Relaxed structures from a DFT study of Li on Mg's site next to a vacancy of Mg in MgO (Fm-3m)

They can include metastable forms and reference structures, such as a clean host or a free molecule. Learned potentials proposed many of the starting structures, and made any amorphous part.

A periodic cell (LiMg78O80, charge -2, net moment 1 μB), relaxed in DD-r2SCAN (33.3% exact exchange):
159
Lattice="4.1658 8.3316 -8.3316 8.3316 8.3316 4.1658 8.3316 -8.3316 4.1658" pbc="T T T"
Mg 4.164 8.272 -8.272
O 6.385 6.254 -6.246
Mg 6.186 8.269 -6.246
Mg 8.33 10.408 -6.241
Mg 4.128 4.233 -4.272
O 8.335 2.078 -4.159
Mg 10.424 2.087 -4.172
O 6.249 4.166 -4.161
Mg 8.318 4.177 -4.177
O 10.417 4.17 -4.167
Mg 6.176 6.246 -4.233
O 8.35 6.249 -4.154
O 12.497 6.248 -4.161
Mg 10.413 6.251 -4.166
O 6.245 8.333 -4.167
Mg 8.325 8.327 -4.172
O 10.418 8.322 -4.172
O 8.331 10.414 -4.164
O 10.41 12.503 -4.213
Mg 10.425 10.444 -4.135
Mg 12.459 12.565 -4.056
O 4.149 6.255 -4.036
O 8.363 -0.041 -2.084
Mg 10.494 0.06 -2.083
O 12.492 0.146 -2.082
O 2.082 2.078 -2.076
Mg 4.158 2.093 -2.093
O 6.258 2.072 -2.084
Mg 8.333 2.086 -2.088
O 10.401 2.113 -2.083
Mg 12.513 2.114 -2.082
O 14.594 2.101 -2.081
O 4.168 4.153 -2.056
Mg 6.23 4.174 -2.1
O 8.327 4.166 -2.085
Mg 10.408 4.173 -2.085
O 12.498 4.179 -2.082
Mg 14.594 4.165 -2.076
O 6.254 6.249 -2.069
O 10.415 6.247 -2.08
O 14.587 6.249 -2.077
Mg 8.315 6.251 -2.096
Mg 12.497 6.251 -2.081
Mg 6.24 8.328 -2.094
O 8.321 8.326 -2.085
Mg 10.407 8.329 -2.084
O 12.505 8.314 -2.079
Mg 14.584 8.336 -2.078
O 16.669 8.326 -2.076
O 10.402 10.343 -2.082
Mg 8.358 10.44 -2.086
Mg 12.474 10.413 -2.081
O 14.598 10.39 -2.078
Mg 16.655 10.423 -2.08
Li 10.509 12.399 -2.082
O 12.52 12.366 -2.081
Mg 14.51 12.562 -2.08
Mg 12.496 -0.06 -0.059
O 10.411 -4.16 0.048
Mg 6.24 -2.088 0.005
O 8.347 -2.084 -0.025
Mg 10.474 -2.111 0.022
O 2.079 0 0.002
Mg 4.152 -0.009 0.011
O 6.259 -0.005 -0.008
Mg 8.351 -0.009 -0.007
O 10.416 0.003 0
Mg 2.076 2.072 0.009
O 4.168 2.076 0.001
Mg 6.249 2.079 -0.001
O 8.335 2.074 -0.01
Mg 10.423 2.087 0.007
O 12.494 2.104 0.013
Mg 14.576 2.076 -0.004
Mg 4.168 4.158 0.003
O 6.249 4.16 -0.004
Mg 8.329 4.163 -0.004
O 10.413 4.17 -0.003
Mg 12.493 4.168 0.008
O 14.574 4.172 -0.002
Mg 16.704 4.162 0.034
O 8.332 6.249 -0.009
O 12.497 6.248 0
Mg 14.572 6.244 -0.004
O 16.678 6.247 0.022
Mg 18.806 6.221 -0.021
Mg 6.249 6.25 -0.005
Mg 10.411 6.251 0.002
Mg 8.334 8.341 -0.007
O 10.413 8.323 0.004
Mg 12.489 8.335 0.005
O 14.587 8.322 0.009
Mg 16.68 8.324 0.007
O 18.747 8.335 0.001
Mg 10.425 10.445 -0.029
O 12.498 10.391 0.016
Mg 14.565 10.428 -0.013
O 4.185 -4.178 2.087
Mg 6.254 -4.17 2.076
O 8.328 -4.161 2.082
Mg 10.426 -4.17 2.081
Mg 4.179 -2.081 2.086
O 6.263 -2.082 2.078
Mg 8.34 -2.087 2.078
O 10.398 -2.077 2.111
Mg 12.501 -2.087 2.101
O 4.186 0.013 2.083
Mg 6.253 0.009 2.086
O 8.336 -0.006 2.075
Mg 10.424 0.001 2.084
O 12.494 0.012 2.101
O 6.252 2.078 2.075
Mg 8.331 2.095 2.096
O 10.412 2.084 2.086
Mg 12.491 2.075 2.081
O 14.574 2.078 2.083
Mg 14.561 4.147 2.085
O 4.167 4.169 2.082
Mg 6.261 4.162 2.086
O 8.333 4.155 2.054
Mg 10.394 4.175 2.103
O 12.49 4.166 2.088
O 16.595 4.174 2.082
Mg 8.336 6.245 2.064
O 10.422 6.249 2.071
Mg 12.476 6.249 2.099
Mg 16.56 6.194 2.082
O 6.235 6.255 2.055
O 14.554 6.252 2.081
O 18.717 6.329 2.083
O 8.329 8.345 2.065
Mg 10.402 8.328 2.09
O 12.495 8.331 2.088
Mg 14.57 8.334 2.083
O 8.314 6.255 4.037
Mg 16.704 4.164 4.131
O 8.33 -6.227 4.155
Mg 8.335 -4.164 4.16
O 10.414 -4.163 4.173
Mg 10.415 -2.082 4.17
O 12.494 -2.082 4.174
Mg 8.33 0.004 4.166
O 10.415 -0.002 4.172
Mg 12.498 0.007 4.169
O 14.578 0.005 4.165
O 8.331 2.061 4.153
Mg 10.397 2.099 4.183
O 12.496 2.086 4.169
Mg 14.583 2.087 4.162
O 16.662 2.086 4.163
O 10.412 4.168 4.166
Mg 12.481 4.174 4.18
O 14.577 4.168 4.168
Mg 10.34 6.245 4.238
O 12.512 6.25 4.158
O 14.581 2.082 6.248
Mg 16.671 2.079 6.249
Mg 12.509 -2.088 6.253
Mg 14.593 0 6.251

A periodic cell (LiMg78O80, net moment 1 μB), relaxed in r2SCAN:
159
Lattice="4.2038 8.4076 -8.4076 8.4076 8.4076 4.2038 8.4076 -8.4076 4.2038" pbc="T T T"
O 6.294 6.353 -6.364
Mg 4.202 6.308 -6.337
Mg 6.262 8.408 -6.162
O 8.409 2.11 -4.21
Mg 10.539 2.1 -4.204
O 12.604 2.19 -4.198
Mg 4.195 4.2 -4.197
O 6.307 4.216 -4.214
Mg 8.407 4.205 -4.209
O 10.494 4.218 -4.212
Mg 12.598 4.245 -4.193
O 4.217 6.313 -4.203
Mg 6.3 6.294 -4.19
O 8.39 6.315 -4.227
Mg 10.497 6.308 -4.213
O 12.601 6.323 -4.205
O 6.305 8.408 -4.175
Mg 8.405 8.408 -4.209
O 10.489 8.408 -4.231
Mg 12.609 8.408 -4.204
O 8.39 10.5 -4.227
Mg 10.497 10.507 -4.213
O 12.601 10.492 -4.205
O 10.494 12.598 -4.212
Mg 12.598 12.57 -4.193
O 12.604 14.625 -4.198
Li 12.374 0 -3.969
O 14.702 2.055 -2.16
O 8.416 0 -2.105
Mg 10.51 0 -2.109
O 12.628 0 -2.071
Mg 4.134 2.057 -2.104
O 6.319 2.118 -2.097
Mg 8.414 2.109 -2.108
O 10.512 2.096 -2.11
Mg 12.609 2.099 -2.133
O 2.105 2.304 -2.103
O 4.228 4.238 -2.094
Mg 6.301 4.202 -2.097
O 8.405 4.217 -2.097
Mg 10.513 4.213 -2.096
O 12.613 4.216 -2.093
Mg 14.701 4.216 -2.106
O 6.325 6.318 -2.083
Mg 8.421 6.298 -2.111
O 10.498 6.301 -2.117
Mg 12.595 6.318 -2.083
O 14.706 6.311 -2.092
Mg 16.794 6.296 -2.092
Mg 6.315 8.408 -2.095
O 8.399 8.408 -2.141
Mg 10.528 8.408 -2.129
O 12.61 8.408 -2.111
Mg 14.686 8.408 -2.08
O 16.781 8.408 -2.1
Mg 8.421 10.518 -2.111
O 10.498 10.515 -2.117
Mg 12.595 10.497 -2.083
O 14.706 10.505 -2.092
Mg 16.794 10.519 -2.092
Mg 10.513 12.603 -2.096
O 12.613 12.6 -2.093
Mg 14.701 12.6 -2.106
Mg 4.343 0 -0.077
Mg 2.051 2.195 -0.087
Mg 8.487 8.408 -0.136
O 10.489 8.408 -0.115
O 10.508 -4.176 -0.017
Mg 6.32 -2.111 -0.016
O 8.414 -2.096 -0.005
Mg 10.518 -2.096 -0.013
O 6.346 0 0.008
Mg 8.42 0 -0.006
O 10.515 0 0
Mg 12.597 0 0.016
O 4.157 2.064 -0.012
Mg 6.32 2.111 -0.016
O 8.414 2.096 -0.005
Mg 10.518 2.096 -0.013
O 12.624 2.095 0.001
Mg 14.708 2.114 0.013
Mg 4.203 4.217 -0.011
O 6.308 4.209 0.012
Mg 8.424 4.197 0.005
O 10.508 4.176 -0.017
Mg 12.602 4.208 0.006
O 14.715 4.192 -0.01
Mg 16.814 4.203 -0.005
Mg 6.333 6.314 0.026
O 12.605 6.307 0.01
Mg 14.696 6.31 0.013
O 16.816 6.298 -0.006
Mg 18.946 6.308 0
O 14.718 8.408 0.001
Mg 16.797 8.408 0.015
O 18.883 8.408 -0.02
O 12.605 10.509 0.01
Mg 14.697 10.505 0.013
O 8.418 6.348 0.052
Mg 10.513 6.353 0.074
Mg 12.542 8.408 0.073
Mg 10.513 10.463 0.074
O 4.131 0 2.027
Mg 6.307 -4.191 2.104
O 8.39 -4.151 2.099
Mg 10.528 -4.134 2.088
Mg 4.181 -2.094 2.071
O 6.284 -2.086 2.085
Mg 8.404 -2.085 2.097
O 10.52 -2.076 2.103
Mg 12.629 -2.094 2.112
Mg 6.311 0 2.092
O 8.409 0 2.101
Mg 10.511 0 2.106
O 12.632 0 2.122
Mg 4.181 2.095 2.071
O 6.284 2.086 2.085
Mg 8.404 2.086 2.097
O 10.52 2.076 2.103
Mg 12.629 2.095 2.112
O 14.733 2.09 2.121
Mg 10.528 4.134 2.087
O 4.204 4.203 2.091
Mg 6.307 4.192 2.104
O 8.39 4.151 2.099
O 12.636 4.17 2.11
Mg 14.709 4.206 2.106
O 16.813 4.191 2.107
O 10.513 6.104 2.101
O 14.726 6.29 2.107
Mg 16.821 6.298 2.095
O 18.919 6.312 2.093
O 6.358 6.353 2.114
Mg 12.541 6.351 2.1
O 12.728 8.408 2.125
Mg 14.74 8.408 2.083
Mg 8.494 6.214 2.156
O 9.067 8.408 2.593
O 10.023 8.408 3.549
Mg 10.458 6.213 4.117
O 10.516 -4.15 4.221
Mg 10.505 -2.084 4.216
O 12.631 -2.082 4.222
O 10.509 0 4.208
Mg 12.599 0 4.21
Mg 10.505 2.084 4.216
O 12.631 2.082 4.222
Mg 14.741 2.094 4.23
O 10.516 4.15 4.221
Mg 12.611 4.191 4.193
O 14.716 4.199 4.216
Mg 16.831 4.211 4.209
O 12.565 6.344 4.192
O 14.788 0 4.274
O 16.826 2.06 4.256
Mg 14.563 0 6.347
O 14.766 2.055 6.318
O 12.611 4.205 6.295
Mg 16.902 2.194 6.36

A periodic cell (LiMg78O80, charge -1, net moment 2 μB), relaxed in r2SCAN:
159
Lattice="4.2038 8.4076 -8.4076 8.4076 8.4076 4.2038 8.4076 -8.4076 4.2038" pbc="T T T"
Mg 4.201 8.362 -8.345
O 6.44 6.304 -6.304
Mg 6.248 8.351 -6.304
Mg 8.405 10.504 -6.299
Mg 6.256 6.305 -4.267
O 8.406 2.101 -4.204
Mg 10.52 2.101 -4.203
O 6.304 4.205 -4.204
Mg 8.405 4.212 -4.209
O 10.512 4.206 -4.205
Mg 4.174 4.251 -4.243
O 8.424 6.306 -4.195
Mg 10.512 6.305 -4.205
O 12.613 6.305 -4.201
O 6.301 8.405 -4.207
Mg 8.403 8.406 -4.211
O 10.517 8.403 -4.207
O 8.408 10.51 -4.201
Mg 10.51 10.541 -4.176
O 12.611 10.51 -4.193
O 10.514 12.616 -4.247
Mg 12.581 12.659 -4.162
O 4.196 6.299 -4.095
O 8.414 -0.014 -2.104
Mg 10.575 0.004 -2.102
O 12.608 0.136 -2.102
O 2.102 2.096 -2.098
Mg 4.194 2.108 -2.104
O 6.308 2.097 -2.106
Mg 8.413 2.103 -2.106
O 10.496 2.122 -2.103
Mg 12.618 2.131 -2.1
O 14.724 2.116 -2.1
O 4.207 4.194 -2.084
Mg 6.296 4.211 -2.113
O 8.402 4.204 -2.105
Mg 10.504 4.207 -2.104
O 12.611 4.214 -2.101
Mg 14.724 4.202 -2.094
O 6.304 6.306 -2.097
Mg 8.395 6.306 -2.116
O 10.51 6.303 -2.101
Mg 12.611 6.3 -2.1
O 14.717 6.306 -2.096
Mg 16.826 6.301 -2.092
Mg 6.299 8.406 -2.115
O 8.401 8.404 -2.105
Mg 10.498 8.395 -2.105
O 12.617 8.387 -2.099
Mg 14.715 8.402 -2.097
O 16.811 8.412 -2.097
O 10.513 10.449 -2.101
Mg 8.433 10.536 -2.105
Mg 12.575 10.452 -2.1
O 14.699 10.514 -2.1
O 12.66 12.531 -2.101
Li 10.515 12.615 -2.101
Mg 14.713 12.677 -2.101
Mg 12.609 -0.046 -0.062
O 10.514 -4.2 0.045
Mg 6.302 -2.105 -0.001
O 8.412 -2.101 -0.012
Mg 10.558 -2.13 -0.039
O 2.097 -0.004 0.003
Mg 4.193 -0.005 0.011
O 6.312 -0.001 -0.005
Mg 8.422 -0.006 -0.007
O 10.512 0.001 0
Mg 2.095 2.093 0.01
O 4.205 2.097 0.001
Mg 6.305 2.099 0
O 8.409 2.098 -0.006
Mg 10.516 2.1 -0.001
O 12.608 2.119 0.012
Mg 14.71 2.097 -0.005
Mg 4.203 4.196 0.007
O 6.305 4.202 -0.004
Mg 8.405 4.199 -0.008
O 10.506 4.207 -0.001
Mg 12.608 4.204 0.007
O 14.708 4.209 -0.001
Mg 16.848 4.203 0.029
Mg 6.303 6.308 -0.003
O 8.405 6.306 -0.011
Mg 10.506 6.305 -0.002
O 12.608 6.305 0.003
Mg 14.706 6.3 0.001
O 16.816 6.307 0.009
Mg 18.963 6.278 0.039
Mg 8.408 8.416 -0.009
O 10.509 8.401 0.002
Mg 12.602 8.401 0.007
O 14.712 8.407 0.001
Mg 16.828 8.402 0.007
O 18.918 8.408 0
Mg 10.51 10.541 -0.026
O 12.611 10.508 -0.007
Mg 14.706 10.522 -0.005
Mg 6.316 -4.208 2.095
O 8.406 -4.201 2.101
Mg 10.512 -4.204 2.102
Mg 4.232 -2.095 2.103
O 6.321 -2.1 2.098
Mg 8.42 -2.106 2.094
O 10.502 -2.097 2.121
Mg 12.606 -2.104 2.132
O 4.221 0.011 2.103
Mg 6.311 0.01 2.104
O 8.412 0.002 2.101
Mg 10.517 -0.004 2.094
O 12.608 0.003 2.111
O 6.311 2.1 2.098
Mg 8.406 2.11 2.105
O 10.504 2.103 2.106
Mg 12.606 2.095 2.096
O 14.707 2.097 2.102
O 4.204 4.205 2.102
Mg 6.308 4.204 2.104
O 8.409 4.197 2.084
Mg 10.499 4.21 2.113
O 12.604 4.204 2.106
Mg 14.699 4.193 2.102
O 16.756 4.207 2.101
O 6.298 6.311 2.085
Mg 8.403 6.305 2.07
O 10.508 6.306 2.097
Mg 12.596 6.306 2.115
O 14.695 6.312 2.099
Mg 16.758 6.269 2.1
O 18.838 6.359 2.102
O 8.406 8.409 2.094
Mg 10.498 8.406 2.11
O 12.607 8.412 2.102
Mg 14.703 8.409 2.102
O 8.398 6.3 4.097
O 8.408 -6.289 4.194
Mg 8.41 -4.204 4.199
O 10.51 -4.201 4.209
Mg 10.509 -2.103 4.209
O 12.609 -2.1 4.214
Mg 8.406 -0.006 4.199
O 10.507 0.004 4.212
Mg 12.611 0.006 4.209
O 14.711 0.002 4.203
Mg 10.5 2.116 4.21
O 12.607 2.103 4.207
Mg 14.718 2.105 4.2
O 16.816 2.102 4.202
O 10.506 4.207 4.206
Mg 12.606 4.211 4.208
O 14.711 4.204 4.205
Mg 16.85 4.204 4.174
O 12.625 6.308 4.195
Mg 10.46 6.305 4.269
Mg 14.723 -0.004 6.315
Mg 12.615 2.109 6.308
O 14.716 2.098 6.304
Mg 16.821 2.099 6.309
O 12.63 4.192 6.307

A periodic cell (LiMg78O80, net moment 1 μB), relaxed in HSEsol:
159
Lattice="4.1752 8.3503 -8.3503 8.3503 8.3503 4.1752 8.3503 -8.3503 4.1752" pbc="T T T"
Mg 4.172 6.265 -6.292
O 6.251 6.31 -6.321
Mg 6.22 8.35 -6.119
O 8.352 2.095 -4.182
Mg 10.465 2.085 -4.174
O 12.519 2.169 -4.17
Mg 4.166 4.17 -4.169
O 6.265 4.187 -4.185
Mg 8.349 4.176 -4.179
O 10.423 4.187 -4.184
Mg 12.512 4.216 -4.164
O 4.188 6.269 -4.174
Mg 6.257 6.251 -4.162
O 8.333 6.272 -4.199
Mg 10.427 6.265 -4.184
O 12.515 6.279 -4.177
Mg 8.349 8.35 -4.181
O 10.418 8.35 -4.202
Mg 12.524 8.35 -4.175
O 8.333 10.429 -4.199
Mg 10.427 10.436 -4.184
O 12.515 10.422 -4.177
O 10.423 12.513 -4.184
Mg 12.512 12.485 -4.164
O 12.519 14.532 -4.17
O 6.262 8.35 -4.145
Li 12.275 0 -3.928
O 8.358 0 -2.09
Mg 10.436 0 -2.092
O 12.541 0 -2.056
Mg 4.108 2.04 -2.09
O 14.602 2.04 -2.146
O 6.276 2.105 -2.082
Mg 8.356 2.095 -2.094
O 10.44 2.082 -2.095
Mg 12.523 2.085 -2.117
O 2.089 2.284 -2.087
O 4.199 4.207 -2.08
Mg 6.259 4.173 -2.084
O 8.348 4.188 -2.083
Mg 10.441 4.184 -2.081
O 12.527 4.186 -2.079
Mg 14.601 4.187 -2.091
O 6.282 6.274 -2.069
Mg 8.364 6.255 -2.097
O 10.426 6.256 -2.104
Mg 12.509 6.276 -2.07
O 14.607 6.267 -2.078
Mg 16.68 6.253 -2.078
Mg 6.271 8.35 -2.08
O 8.341 8.35 -2.129
Mg 10.458 8.35 -2.114
O 12.526 8.35 -2.098
Mg 14.586 8.35 -2.066
O 16.666 8.35 -2.087
Mg 8.364 10.446 -2.097
O 10.426 10.445 -2.104
Mg 12.509 10.425 -2.07
O 14.606 10.434 -2.078
Mg 16.68 10.448 -2.078
Mg 10.441 12.517 -2.081
O 12.527 12.515 -2.079
Mg 14.601 12.514 -2.091
Mg 4.318 0 -0.077
Mg 2.038 2.186 -0.083
Mg 8.429 8.351 -0.139
O 10.418 8.35 -0.118
O 10.436 -4.149 -0.017
Mg 6.277 -2.097 -0.015
O 8.357 -2.082 -0.005
Mg 10.446 -2.082 -0.012
O 6.305 0 0.009
Mg 8.363 0 -0.005
O 10.443 0 0.001
Mg 12.511 0 0.016
O 4.129 2.05 -0.01
Mg 6.277 2.097 -0.015
O 8.357 2.083 -0.005
Mg 10.446 2.082 -0.012
O 12.538 2.082 0.001
Mg 14.607 2.1 0.013
O 10.436 4.149 -0.017
Mg 4.176 4.188 -0.011
O 6.265 4.18 0.012
Mg 8.366 4.169 0.004
Mg 12.516 4.18 0.007
O 14.615 4.163 -0.01
Mg 16.699 4.174 -0.004
Mg 6.289 6.27 0.024
O 12.52 6.263 0.009
Mg 14.597 6.268 0.013
O 16.702 6.255 -0.007
Mg 18.815 6.265 0.001
O 14.619 8.35 -0.001
Mg 16.683 8.35 0.015
O 18.754 8.35 -0.02
O 12.52 10.438 0.009
Mg 14.597 10.433 0.013
O 8.36 6.304 0.052
Mg 10.442 6.312 0.071
Mg 12.456 8.35 0.073
Mg 10.442 10.389 0.071
O 4.103 0 2.012
Mg 6.264 -4.163 2.09
O 8.333 -4.123 2.085
Mg 10.457 -4.107 2.073
Mg 4.154 -2.081 2.058
O 6.242 -2.072 2.072
Mg 8.347 -2.071 2.083
O 10.448 -2.062 2.089
Mg 12.542 -2.081 2.097
Mg 6.268 0 2.079
O 8.352 0 2.087
Mg 10.439 0 2.091
O 12.546 0 2.107
Mg 4.154 2.081 2.058
O 6.242 2.072 2.072
Mg 8.347 2.071 2.083
O 10.448 2.063 2.089
Mg 12.542 2.081 2.097
O 14.632 2.076 2.106
O 8.333 4.123 2.085
Mg 10.457 4.107 2.073
O 12.549 4.144 2.095
O 4.175 4.174 2.077
Mg 6.264 4.163 2.09
Mg 14.609 4.178 2.091
O 16.699 4.163 2.092
O 10.44 6.067 2.089
Mg 8.433 6.166 2.139
O 14.626 6.246 2.093
O 6.316 6.31 2.099
Mg 12.458 6.311 2.085
Mg 16.706 6.256 2.082
O 18.79 6.269 2.08
O 12.645 8.35 2.111
Mg 14.638 8.35 2.068
O 9.017 8.351 2.586
O 9.942 8.35 3.511
Mg 10.389 6.165 4.093
O 10.444 -4.122 4.192
Mg 10.434 -2.07 4.187
O 12.545 -2.069 4.193
O 10.439 0 4.178
Mg 12.514 0 4.181
O 14.687 0 4.245
O 16.71 2.046 4.227
Mg 10.434 2.07 4.187
O 12.545 2.069 4.193
Mg 14.639 2.08 4.199
O 10.444 4.122 4.192
Mg 12.526 4.163 4.164
O 14.616 4.17 4.187
Mg 16.717 4.182 4.179
O 12.479 6.301 4.165
Mg 14.463 0 6.302
O 14.666 2.041 6.275
Mg 16.783 2.185 6.314
O 12.525 4.176 6.252

A periodic cell (LiMg78O80, charge -1, net moment 2 μB), relaxed in HSEsol:
159
Lattice="4.1752 8.3503 -8.3503 8.3503 8.3503 4.1752 8.3503 -8.3503 4.1752" pbc="T T T"
Mg 4.171 8.294 -8.287
O 6.395 6.254 -6.261
Mg 6.199 8.288 -6.261
Mg 8.345 10.43 -6.256
O 8.348 2.086 -4.176
Mg 10.45 2.089 -4.178
Mg 4.145 4.226 -4.166
O 6.26 4.175 -4.176
Mg 8.351 4.186 -4.175
O 10.441 4.178 -4.176
Mg 6.204 6.261 -4.238
O 8.369 6.262 -4.165
Mg 10.439 6.263 -4.175
O 12.526 6.262 -4.171
O 6.257 8.347 -4.177
Mg 8.343 8.347 -4.183
O 10.447 8.348 -4.177
O 8.351 10.438 -4.17
Mg 10.437 10.47 -4.151
O 12.525 10.451 -4.151
O 10.442 12.53 -4.218
Mg 12.494 12.577 -4.183
O 4.159 6.248 -4.068
Mg 6.251 0.005 -2.087
O 8.37 -0.031 -2.091
Mg 10.504 0.041 -2.088
O 12.515 0.134 -2.088
O 2.09 2.082 -2.084
Mg 4.166 2.092 -2.085
O 6.265 2.081 -2.092
Mg 8.353 2.09 -2.091
O 10.421 2.112 -2.09
Mg 12.536 2.113 -2.086
O 14.625 2.101 -2.085
O 4.179 4.161 -2.064
Mg 6.257 4.184 -2.094
O 8.345 4.175 -2.089
Mg 10.433 4.179 -2.089
O 12.526 4.185 -2.086
Mg 14.624 4.171 -2.081
O 6.264 6.263 -2.08
Mg 8.336 6.265 -2.099
O 10.438 6.26 -2.085
Mg 12.524 6.255 -2.086
O 14.62 6.263 -2.081
Mg 6.255 8.347 -2.1
Mg 10.42 8.338 -2.09
O 12.532 8.322 -2.084
Mg 14.619 8.344 -2.084
O 8.345 8.351 -2.09
O 16.695 8.356 -2.082
Mg 12.49 10.335 -2.086
O 10.451 10.391 -2.087
Mg 8.371 10.46 -2.091
O 14.582 10.459 -2.085
Li 10.381 12.467 -2.087
O 12.574 12.504 -2.087
Mg 14.652 12.592 -2.086
Mg 12.521 -0.056 -0.063
O 10.443 -4.171 0.044
Mg 6.255 -2.09 0.003
O 8.367 -2.086 -0.026
Mg 10.49 -2.117 0.008
O 2.082 -0.005 0.003
Mg 4.162 -0.008 0.012
O 6.272 -0.003 -0.007
Mg 8.368 -0.006 -0.007
O 10.438 -0.002 -0.001
Mg 2.079 2.075 0.012
O 4.177 2.081 0.002
Mg 6.262 2.084 0
O 8.352 2.08 -0.009
Mg 10.447 2.088 0.002
O 12.522 2.105 0.013
Mg 14.607 2.08 -0.006
Mg 4.174 4.168 0.006
O 6.263 4.171 -0.003
Mg 8.349 4.172 -0.006
O 10.436 4.178 -0.002
Mg 12.523 4.174 0.006
O 14.611 4.181 0
Mg 16.734 4.173 0.025
Mg 18.838 6.234 -0.008
Mg 6.262 6.266 -0.004
O 8.35 6.264 -0.01
Mg 10.434 6.263 0
O 12.524 6.262 0.001
Mg 14.603 6.257 -0.004
O 16.714 6.264 0.021
O 10.44 8.348 0
Mg 12.516 8.341 0.011
Mg 16.716 8.346 0.006
O 18.787 8.349 0
Mg 8.351 8.359 -0.006
O 14.612 8.351 0.001
Mg 10.438 10.47 -0.023
O 12.526 10.45 -0.022
Mg 14.606 10.453 -0.005
Mg 6.274 -4.179 2.081
O 8.349 -4.171 2.086
Mg 10.437 -4.179 2.094
Mg 4.2 -2.076 2.09
O 6.28 -2.085 2.082
Mg 8.36 -2.091 2.083
O 10.426 -2.082 2.112
Mg 12.526 -2.084 2.112
O 4.193 0.011 2.089
Mg 6.266 0.01 2.09
O 8.355 0.003 2.088
Mg 10.447 0 2.084
O 12.521 0.007 2.099
O 6.269 2.085 2.084
Mg 8.349 2.094 2.087
O 10.431 2.089 2.093
Mg 12.522 2.079 2.081
O 14.609 2.084 2.087
Mg 6.263 4.173 2.083
O 8.353 4.163 2.064
Mg 10.431 4.184 2.094
O 12.52 4.174 2.092
Mg 14.599 4.159 2.086
O 16.655 4.189 2.086
Mg 16.598 6.228 2.085
O 6.25 6.269 2.065
Mg 8.351 6.267 2.063
O 10.441 6.263 2.08
Mg 12.506 6.263 2.101
O 14.586 6.269 2.083
O 18.767 6.315 2.088
Mg 10.424 8.347 2.096
O 8.349 8.357 2.077
O 12.522 8.357 2.086
Mg 16.737 4.175 4.149
O 8.333 6.248 4.069
O 8.35 -6.246 4.164
Mg 8.353 -4.176 4.171
O 10.438 -4.174 4.181
Mg 10.438 -2.088 4.18
O 12.521 -2.084 4.183
Mg 8.348 -0.009 4.167
O 10.433 0.007 4.186
Mg 12.526 0.008 4.177
O 14.61 0.005 4.174
Mg 10.43 2.105 4.181
O 12.52 2.092 4.182
Mg 14.618 2.091 4.171
O 16.702 2.091 4.17
O 10.433 4.177 4.179
Mg 12.523 4.184 4.176
O 14.614 4.178 4.175
Mg 10.377 6.26 4.241
O 12.539 6.264 4.166
O 12.526 -4.173 6.263
Mg 12.535 -2.091 6.266
Mg 14.625 -0.001 6.267
Mg 12.531 2.094 6.265
O 14.615 2.085 6.261
Mg 16.707 2.082 6.267
O 12.55 4.161 6.265
